Relaxed structures from a DFT study of a Si dangling bond (backed by three Si) near the interface of HfO2/nitrided SiO2 on Si(001)

They can include metastable forms and reference structures, such as a clean host or a free molecule. Learned potentials proposed many of the starting structures, and made any amorphous part.

A periodic cell (H7Hf66N16O244Si248, net moment 1 μB), relaxed in HSE06:
581
Lattice="10.8885 10.8885 0 -10.8885 10.8885 0 0.129 1.8907 38.3862" pbc="T T T"
O 0.24 6.118 0.028
O 0.239 17.007 0.028
O 2.227 8.25 0.053
O 2.226 19.139 0.053
Si 1.683 2.235 0.276
Si -3.856 7.471 0.346
Si 7.032 7.471 0.344
Si -1.729 9.766 0.339
Si 9.16 9.767 0.337
Si -4.354 12.136 0.309
Si 6.534 12.137 0.307
Si 1.683 13.123 0.276
Si -0.919 4.991 0.379
Si -6.169 10.554 0.45
Si 4.719 10.554 0.448
Si -0.919 15.88 0.379
Si 3.865 4.433 0.529
Si 3.865 15.321 0.53
Si 1.225 7.171 0.828
Si 1.225 18.06 0.828
Si -8.064 11.457 1.543
Si 2.825 11.457 1.542
Si -5.332 14.025 1.528
Si 5.556 14.024 1.527
Si 0.073 3.273 1.661
Si -2.642 5.961 1.667
Si -5.389 8.691 1.675
Si 5.499 8.691 1.671
Si 0.073 14.162 1.661
Si -2.642 16.851 1.666
Si -0.115 8.756 1.787
Si -2.749 11.309 1.785
Si 8.14 11.309 1.782
Si -0.116 19.645 1.786
Si 2.743 5.871 1.991
Si 2.743 16.76 1.991
Si -4.017 4.54 2.941
Si -4.017 15.43 2.941
Si -1.315 1.874 2.979
Si -9.468 10.111 2.953
Si 1.422 10.11 2.953
Si -6.754 12.775 3.006
Si -1.315 12.763 2.98
Si 4.136 12.775 3.006
Si -1.41 7.339 3.14
Si -6.733 7.353 3.093
Si 4.156 7.353 3.091
Si -1.411 18.229 3.14
Si 1.345 4.51 3.227
Si -4.067 9.956 3.164
Si 6.82 9.955 3.159
Si 1.345 15.399 3.227
Si 0.071 0.544 4.364
Si -2.678 3.222 4.364
Si -5.346 5.938 4.368
Si 5.542 5.94 4.369
Si -8.149 8.725 4.377
Si 2.742 8.724 4.377
Si -5.449 11.39 4.409
Si 0.073 11.433 4.363
Si 5.442 11.388 4.407
Si -2.679 14.113 4.364
Si 2.794 3.183 4.471
Si -0.013 5.962 4.467
Si -2.715 8.654 4.534
Si 8.171 8.657 4.531
Si 2.795 14.071 4.469
Si -0.015 16.851 4.465
Si 4.155 4.604 5.745
Si 1.4 7.339 5.748
Si -1.29 10.057 5.747
Si 9.594 10.059 5.747
Si -4.055 12.757 5.726
Si 6.836 12.752 5.726
Si 4.155 15.491 5.744
Si 1.397 18.229 5.748
Si 1.406 1.846 5.807
Si -1.362 4.578 5.793
Si -4.055 7.273 5.837
Si 6.834 7.277 5.837
Si -6.801 10.05 5.786
Si 4.091 10.049 5.786
Si 1.408 12.734 5.807
Si -1.363 15.469 5.793
Si 0.035 3.231 7.139
Si 2.78 5.968 7.09
Si -5.434 8.673 7.138
Si 0.04 8.684 7.117
Si 5.458 8.676 7.143
Si -2.686 11.402 7.082
Si 8.204 11.403 7.091
Si -5.395 14.121 7.111
Si 0.035 14.12 7.135
Si 5.493 14.114 7.106
Si 2.776 16.854 7.085
Si 0.032 19.572 7.116
Si -2.685 5.931 7.187
Si -8.144 11.382 7.179
Si 2.749 11.381 7.178
Si -2.686 16.824 7.186
Si -1.352 1.861 8.475
Si -4.07 4.573 8.499
Si 1.42 4.616 8.464
Si -6.779 7.301 8.485
Si -1.287 7.309 8.502
Si 4.116 7.301 8.491
Si -9.522 10.015 8.5
Si -4.036 10.048 8.467
Si 1.381 10.011 8.504
Si 6.855 10.049 8.477
Si -1.355 12.747 8.463
Si -6.766 12.781 8.491
Si 4.124 12.778 8.493
Si -4.07 15.475 8.503
Si 1.418 15.503 8.463
Si -1.288 18.197 8.509
Si -2.691 3.239 9.837
Si 2.733 8.627 9.836
Si -2.685 8.663 9.825
Si 8.206 8.663 9.836
Si -5.395 11.421 9.839
Si 0.002 11.386 9.817
Si 5.497 11.425 9.848
Si 10.892 11.39 9.833
Si -2.691 14.129 9.822
Si 2.762 14.157 9.848
Si 2.713 19.513 9.821
Si 2.767 3.274 9.851
Si 5.469 5.946 9.871
Si 0.104 5.965 9.876
Si 0.101 16.845 9.881
Si 5.459 16.819 9.853
Si 1.352 1.912 11.143
Si -6.818 10.009 11.088
Si 4.097 10.009 11.113
Si 1.341 12.794 11.131
Si -1.294 4.583 11.165
Si -4.029 7.273 11.172
Si -1.309 9.993 11.19
Si -4.071 12.845 11.207
Si 6.818 12.841 11.229
Si -1.296 15.455 11.165
Si -4.016 18.172 11.205
Si -1.31 20.882 11.205
Si 4.092 4.638 11.274
Si 1.484 7.274 11.309
Si 4.086 15.523 11.27
Si 1.48 18.158 11.309
Si -5.515 8.591 12.415
Si -8.175 11.397 12.401
Si -2.674 11.438 12.432
Si 2.698 11.389 12.383
Si -2.616 5.932 12.54
Si 5.428 8.626 12.479
Si 8.224 11.439 12.46
Si 0.047 3.269 12.575
Si 0.075 8.636 12.585
Si 0.036 14.133 12.575
Si -5.43 14.212 12.64
Si 5.451 14.22 12.647
Si -2.608 16.809 12.552
Si 0.081 19.526 12.589
Si 2.845 5.963 12.806
Si 2.838 16.84 12.807
Si -4.176 10.087 13.534
Si 6.762 10.119 13.658
Si 1.436 10.051 13.846
Si -6.902 12.771 13.788
Si 3.961 12.768 13.759
Si 1.44 20.943 13.85
Si -1.342 12.704 13.871
Si 9.559 12.73 13.865
Si -1.244 7.263 13.965
Si -4.02 15.583 14.018
Si 6.871 15.602 14.019
Si -1.208 18.125 13.966
Si 1.373 4.582 14.087
Si 1.369 15.447 14.08
Si -6.576 7.331 14.166
Si 4.312 7.345 14.169
Si -3.053 8.496 14.697
Si -3.04 19.297 14.661
Si -5.695 11.172 14.927
Si 5.158 11.209 14.948
Si -2.523 3.36 15.183
Si -7.858 9.006 15.217
Si 3.026 9.015 15.223
Si -10.674 11.541 15.178
Si 0.208 11.52 15.191
Si -2.524 14.233 15.188
Si -4.406 6.721 15.319
Si -8.46 13.733 15.274
Si 2.421 13.715 15.271
Si -4.444 17.591 15.29
Si -0.292 5.606 15.476
Si -0.28 16.471 15.48
O -1.382 4.424 15.582
O -6.736 10.127 15.618
O 4.141 10.14 15.635
O -1.391 15.308 15.584
O -9.598 12.634 15.765
O 1.281 12.621 15.768
H -2.877 9.138 16.006
O -4.931 11.92 16.116
O 5.826 12.067 16.123
O -0.53 10.715 16.408
O -0.545 21.638 16.387
H -7.768 14.225 16.486
H 3.122 14.204 16.478
O 2.266 8.587 16.603
O -3.05 13.631 16.609
O 7.819 13.658 16.602
O 2.281 19.466 16.602
O -3.652 6.747 16.865
O -3.752 17.601 16.856
O -0.096 5.876 17.087
O -0.084 16.746 17.089
Si -3.894 12.399 17.218
Si 6.946 12.437 17.19
O 7.898 11.154 17.398
O -2.909 11.168 17.547
Si 9.308 10.387 17.561
O -1.779 19.64 17.573
Si -1.497 10.39 17.652
O 2.271 6.288 17.811
O -6.436 7.816 17.822
O 4.432 7.822 17.825
O -1.669 8.756 17.797
O 2.282 17.17 17.817
Si 2.805 7.8 17.922
Si -3.004 18.615 17.929
Si 2.824 18.682 17.921
Si -2.94 7.739 17.991
Si 0.866 5.694 18.382
O 6.769 8.77 18.446
O -4.824 12.904 18.435
Si 0.874 16.58 18.388
O -4.093 8.765 18.46
O 6.082 12.903 18.466
O 1.41 4.17 18.759
O -6.677 14.839 18.841
O 1.411 15.057 18.774
O 9.935 10.971 18.943
O 4.208 14.83 18.852
O -0.812 11.029 18.98
Si -5.48 8.234 19.061
Si 5.393 8.227 19.063
O -2.635 17.637 19.212
O -2.621 6.737 19.272
Si -5.252 14.19 19.289
Si 5.633 14.191 19.305
N 2.372 8.348 19.439
N 2.389 19.234 19.436
Si 2.794 4.227 19.627
Si 2.794 15.114 19.641
N -4.001 15.229 19.581
N 6.878 15.235 19.592
O 0.254 6.393 19.723
O 0.259 17.288 19.724
O -8.185 11.08 19.839
O 2.715 11.08 19.848
O -5.171 6.9 19.94
O 5.717 6.888 19.927
O -6.078 9.43 19.952
O 4.803 9.413 19.97
Si -3.86 16.829 20.031
Si -3.872 5.94 20.06
Si -7.678 9.586 20.216
Si 3.203 9.58 20.222
Si 9.539 11.735 20.299
Si -1.306 11.756 20.322
O -2.496 12.797 20.314
O 8.36 12.786 20.314
O 2.787 5.535 20.541
O 2.793 16.425 20.551
O -8.051 13.796 20.655
O 2.836 13.799 20.676
O 0.051 1.671 20.853
O 0.078 12.575 20.904
O -5.422 13.584 20.9
O 5.466 13.586 20.916
O -1.118 4.217 21.087
O -1.1 15.114 21.102
Hf 1.798 7.272 21.181
Hf 1.809 18.17 21.183
O -1.47 10.587 21.412
O 9.417 10.587 21.415
Hf -3.145 14.438 21.428
Hf 7.731 14.43 21.437
Hf -1.147 6.329 21.497
Hf -1.131 17.223 21.508
O -0.121 8.245 21.599
Hf -8.974 11.526 21.575
Hf 1.926 11.519 21.586
N -3.286 16.609 21.634
O -0.113 19.144 21.599
N -3.303 5.712 21.662
Si -6.823 13.657 21.718
Si 4.067 13.659 21.735
Si -0.301 3.011 21.84
N -8.209 9.439 21.85
N 2.671 9.434 21.855
Si -0.287 13.918 21.873
O -2.557 8.22 21.968
O -2.549 19.105 21.965
Si -1.301 9.199 22.178
Si -1.298 20.088 22.178
O 0.642 5.868 22.293
O 0.655 16.774 22.303
O -7.306 12.296 22.473
O 3.589 12.296 22.487
O 1.06 3.299 22.594
O 1.066 14.217 22.633
O -1.558 13.393 22.733
O 9.324 13.381 22.719
O -6.82 14.864 22.794
O 4.075 14.868 22.808
O 2.97 6.74 22.853
O 2.984 17.64 22.853
O -5.411 8.166 23.048
O 5.472 8.152 23.036
Hf -3.772 18.034 23.237
Hf -3.771 7.151 23.25
Hf 2.136 4.933 23.403
O -3.878 14.307 23.379
O 7.01 14.301 23.389
Hf 2.151 15.839 23.415
O -9.525 11.303 23.5
O 1.366 11.309 23.51
O -1.669 6.337 23.648
O -1.668 17.22 23.647
Hf -7.246 8.533 23.665
Hf 3.638 8.522 23.662
O -1.184 9.595 23.75
O -1.187 20.482 23.751
O 1.452 8.366 24.31
O 1.454 19.258 24.312
Hf -2.527 13.195 24.535
Hf 8.364 13.188 24.532
Hf -5.545 15.015 24.537
Hf -7.817 12.158 24.577
Hf 3.074 12.157 24.59
O -5.948 13.003 24.618
O 4.942 13.003 24.628
Hf 5.351 15.016 24.551
O -4.509 16.772 24.749
O -4.507 5.887 24.761
O -3.779 11.574 24.755
O 7.11 11.569 24.753
Hf 0.571 9.992 24.947
Hf 0.567 20.882 24.946
O 1.078 5.645 24.972
O -7.298 10.277 25.028
O 3.586 10.271 25.031
O -8.846 13.9 25.037
O 1.082 16.54 24.98
O -3.392 19.184 25.047
O 3.602 4.909 25.131
O -3.385 8.298 25.058
O -1.074 11.836 25.079
O 9.818 11.831 25.078
O 2.05 13.899 25.058
O 3.607 15.802 25.141
O -0.982 3.655 25.175
O -0.98 14.547 25.186
Hf -0.953 5.645 25.334
Hf -2.572 10.101 25.347
Hf 8.312 10.095 25.346
Hf -0.95 16.536 25.337
O 3.741 7.639 25.492
O 3.74 18.537 25.498
Hf 0.331 2.29 25.959
Hf 1.945 7.226 25.998
O -9.389 11.502 26.002
O 1.498 11.499 26.011
Hf 0.332 13.178 25.964
Hf 1.946 18.123 26.006
O -0.937 9.475 26.286
O -0.94 20.357 26.283
O -3.178 13.476 26.428
O 7.71 13.473 26.424
Hf -3.977 6.866 26.541
Hf -5.11 12.31 26.468
Hf 5.78 12.306 26.473
Hf -3.985 17.753 26.53
O -2.398 5.753 26.625
O -5.558 14.488 26.607
O 5.331 14.487 26.617
O -2.403 16.647 26.619
O -7.232 12.505 26.688
O 3.659 12.5 26.697
O 1.439 9.066 26.752
Hf -7.668 14.67 26.837
Hf 3.22 14.669 26.843
O 1.435 19.962 26.754
O -0.017 6.691 27.039
O -0.019 17.58 27.043
Hf -7.824 10.399 27.193
Hf 3.065 10.395 27.198
O -5.307 8.192 27.343
O 5.579 8.191 27.341
O -3.191 10.898 27.274
O 7.696 10.897 27.273
O -5.791 10.641 27.549
O 1.399 3.239 27.583
O 2.614 5.933 27.628
O 5.098 10.637 27.553
O -0.655 12.699 27.627
O 10.234 12.699 27.623
O 1.398 14.128 27.592
O 2.614 16.823 27.633
O -5.041 16.658 27.927
O 5.85 16.659 27.933
O -2.793 8.224 27.996
Hf -0.801 8.486 27.99
O -2.796 19.112 27.991
Hf -0.803 19.373 27.99
Hf -2.595 12.718 28.254
Hf 8.295 12.719 28.252
O -4.67 12.849 28.414
O 6.221 12.847 28.417
Hf -4.322 9.558 28.536
Hf 6.567 9.555 28.537
Hf 4.395 7.172 28.634
O 3.087 8.79 28.641
Hf 4.396 18.062 28.634
O 3.088 19.681 28.636
O -8.967 11.226 28.667
O 1.921 11.223 28.672
O -7.005 14.711 28.834
O 3.883 14.71 28.84
Hf -4.954 14.805 28.805
Hf 5.934 14.805 28.808
Hf 0.895 5.729 28.858
Hf 0.894 16.617 28.862
Hf -10.162 12.862 29.192
Hf 0.726 12.861 29.196
O 0.552 7.665 29.347
O -0.573 10.014 29.265
O -2.967 14.488 29.338
O 7.923 14.488 29.336
O 0.554 18.555 29.348
O -0.573 20.904 29.263
O -0.181 4.072 29.531
O -0.183 14.961 29.534
O -5.268 8.308 29.839
O 5.621 8.306 29.839
Hf 1.525 9.591 29.935
Hf 1.525 20.48 29.931
O -1.366 12.585 29.965
O 9.524 12.585 29.962
O 2.067 5.671 30.344
O 4.642 6.051 30.343
O -3.519 10.481 30.279
O 7.371 10.479 30.279
O 4.638 16.942 30.345
O 2.062 16.558 30.35
O -8.897 13.757 30.606
O 1.99 13.757 30.61
Hf -7.468 15.261 30.794
Hf 3.419 15.262 30.797
Hf -1.584 3.672 30.915
O 0.832 11.61 30.94
O -5.381 14.456 30.885
O 5.508 14.459 30.888
Hf -1.585 14.561 30.917
O 0.832 22.499 30.935
O -2.062 5.572 31.158
O -7.889 9.798 31.177
O 3 9.799 31.179
Hf -1.17 10.921 31.201
O -2.063 16.461 31.16
Hf -1.17 21.81 31.199
O 0.162 9.269 31.642
O 0.162 20.158 31.64
Hf -5.397 7.465 31.733
Hf 5.492 7.465 31.733
Si -4.188 10.664 31.852
Si 6.702 10.663 31.851
N -5.344 11.946 32.06
N 5.546 11.946 32.06
Si -4.862 13.546 32.151
Si 6.027 13.546 32.152
O -3.185 13.657 32.308
O 7.705 13.658 32.308
O 0.159 4.122 32.357
N -5.172 9.383 32.378
N 5.717 9.383 32.378
Hf -9.71 13.159 32.392
Hf 1.178 13.159 32.396
O 0.157 15.01 32.36
Si -2.407 6.38 32.517
Si -2.407 17.27 32.519
O -1.768 18.777 32.55
O -3.981 6.485 32.642
O 0.547 6.679 32.631
O -1.768 7.888 32.55
Hf -6.888 10.465 32.647
Hf 4.001 10.466 32.649
N -0.798 12.653 32.562
N 10.091 12.654 32.559
O -3.981 17.375 32.645
O 0.546 17.568 32.631
Si -0.175 8.135 32.733
N -2.721 10.982 32.658
N 8.169 10.983 32.657
Si -0.174 19.025 32.732
O -7.811 14.751 32.81
O 3.078 14.752 32.814
O 4.017 6.969 32.908
O 4.018 17.856 32.909
Si -2.313 12.492 33.284
Si 8.577 12.492 33.282
Si -0.002 5.353 33.392
Si -0.003 16.243 33.394
O -8.304 12.05 33.488
O 2.586 12.051 33.49
O -5.333 14.319 33.496
O 5.556 14.318 33.499
O -1.597 5.572 33.688
O -1.597 16.463 33.69
O 2.946 9.498 34.026
O 2.946 20.387 34.026
Si -6.761 14.766 34.074
Si 4.129 14.766 34.077
O 0.336 8.677 34.161
O 0.337 19.567 34.16
Si 3.977 6.805 34.503
Si 3.978 17.693 34.505
O 0.712 5.039 34.812
Si 1.83 8.636 34.785
O 0.712 15.929 34.814
Si 1.831 19.524 34.785
O -2.6 12.783 34.871
O 8.291 12.784 34.869
O -9.856 13.397 34.873
O 1.033 13.398 34.874
O -6.642 16.147 34.862
O 4.249 16.147 34.864
O 2.484 7.173 35.011
Si -8.4 12.634 35.016
Si 2.49 12.635 35.017
O 2.485 18.062 35.012
O -5.748 7.688 35.241
O 5.14 7.687 35.24
O -7.23 13.705 35.207
O 3.659 13.705 35.21
Si 0.439 3.778 35.786
Si 0.438 14.667 35.787
O -1.146 3.699 36.005
O -1.147 14.587 36.005
O 1.603 9.259 36.244
O 1.603 20.147 36.244
O -8.354 11.656 36.254
O 2.534 11.656 36.255
Si -2.214 13.408 36.333
Si 8.676 13.409 36.332
Si -5.744 8.336 36.718
Si 5.145 8.335 36.717
O -6.644 9.684 36.674
O 4.245 9.684 36.673
Si -8.157 10.189 36.889
Si 2.732 10.189 36.89
O 1.216 3.72 37.181
O -3.501 13.98 37.165
O 7.388 13.98 37.162
O 1.215 14.608 37.183
O -4.302 8.738 37.321
O 6.587 8.738 37.318
O -1.346 12.385 37.269
O 9.543 12.385 37.267
H -6.282 12.09 37.423
H 4.606 12.091 37.42
H -1.299 6.366 37.469
H -1.299 17.254 37.469
O 4.495 7.233 37.681
O 4.494 18.122 37.681
O 2.919 5.263 38.298
O -2.626 10.473 38.286
O 8.262 10.473 38.284
O 2.919 16.152 38.299
